Relaxed surfaces of PbGeO4 (I41/a)

Miller indices refer to the conventional cell with roughly a = 5.0 Å, c = 11.1 Å. A slab's termination, or an adsorbate's site, needn't be the most stable one. Unless it was free, the lattice is the bulk crystal's, which may come from another functional.

A (100) slab (10 Ge, 40 O and 10 Pb atoms), relaxed in r2SCAN with the first 24 atoms held:
60
Lattice="4.9138 0 0 0 11.2308 0 0 0 26.3785" pbc="T T F"
Pb 3.685 1.404 10.934
Ge 1.228 4.212 10.934
Ge 3.685 7.019 10.934
Pb 1.228 9.827 10.934
O 2.496 3.314 11.798
O 0.039 7.917 11.798
O 2.092 0.507 12.124
O 4.549 10.724 12.124
O 0.365 5.109 12.202
O 2.822 6.122 12.202
O 4.875 2.301 12.528
O 2.418 8.93 12.528
Ge 1.228 1.404 13.391
Pb 3.685 4.212 13.391
Pb 1.228 7.019 13.391
Ge 3.685 9.827 13.391
O 2.496 2.301 14.255
O 0.039 8.93 14.255
O 2.092 5.109 14.581
O 4.549 6.122 14.581
O 0.365 0.507 14.659
O 2.822 10.724 14.659
O 4.875 3.314 14.985
O 2.418 7.917 14.985
O 3.764 5.461 6.785
O 2.864 10.987 7.008
O 1.559 0.212 7.081
O 3.645 6.74 7.132
O 2.877 9.503 7.256
O 0.26 2.594 7.488
Pb 1.076 6.83 8.148
Ge 1.139 1.436 8.417
Pb 3.77 3.998 8.511
Ge 3.525 9.39 8.904
O 2.625 2.121 9.124
O 0.281 8.997 9.112
O 1.989 4.995 9.541
O 0.314 0.505 9.689
O 4.507 6.054 9.725
O 2.817 10.685 9.819
O 2.661 8.067 9.862
O 4.912 3.199 10.16
Pb 3.656 1.387 15.768
Pb 1.195 9.858 15.774
Ge 0.939 4.647 15.941
Ge 3.396 6.579 15.942
O 1.896 3.424 16.92
O 4.415 5.185 16.899
O 1.957 6.045 16.897
O 4.35 7.806 16.918
O 1.964 0.687 16.954
O 4.416 10.545 16.958
O 4.387 2.128 17.668
O 1.927 9.101 17.667
Ge 1.226 2.006 17.852
Ge 3.68 9.222 17.852
Pb 3.369 3.983 18.739
Pb 0.909 7.244 18.736
O 1.762 2.475 19.399
O 4.215 8.751 19.398

A (001) slab (4 Ge, 16 O and 4 Pb atoms), relaxed in r2SCAN:
24
Lattice="4.9138 0 0 0 4.9138 0 0 0 24.6376" pbc="T T F"
O 1.198 2.684 7.112
O 3.716 4.687 7.112
Ge 0 3.685 7.975
Pb 2.457 1.228 8.142
O 4.002 2.486 8.941
O 0.912 4.884 8.941
O 3.326 0.071 10.031
O 1.588 2.386 10.031
Pb 0 1.228 10.929
Ge 2.457 3.685 10.881
O 3.727 2.834 11.789
O 1.187 4.537 11.789
O 3.727 0.377 12.849
O 1.187 2.08 12.849
Pb 0 3.685 13.709
Ge 2.457 1.228 13.757
O 3.326 2.527 14.606
O 1.588 4.843 14.606
O 4.002 0.029 15.697
O 0.912 2.428 15.697
Pb 2.457 3.685 16.495
Ge 0 1.228 16.662
O 1.198 0.227 17.525
O 3.716 2.23 17.525
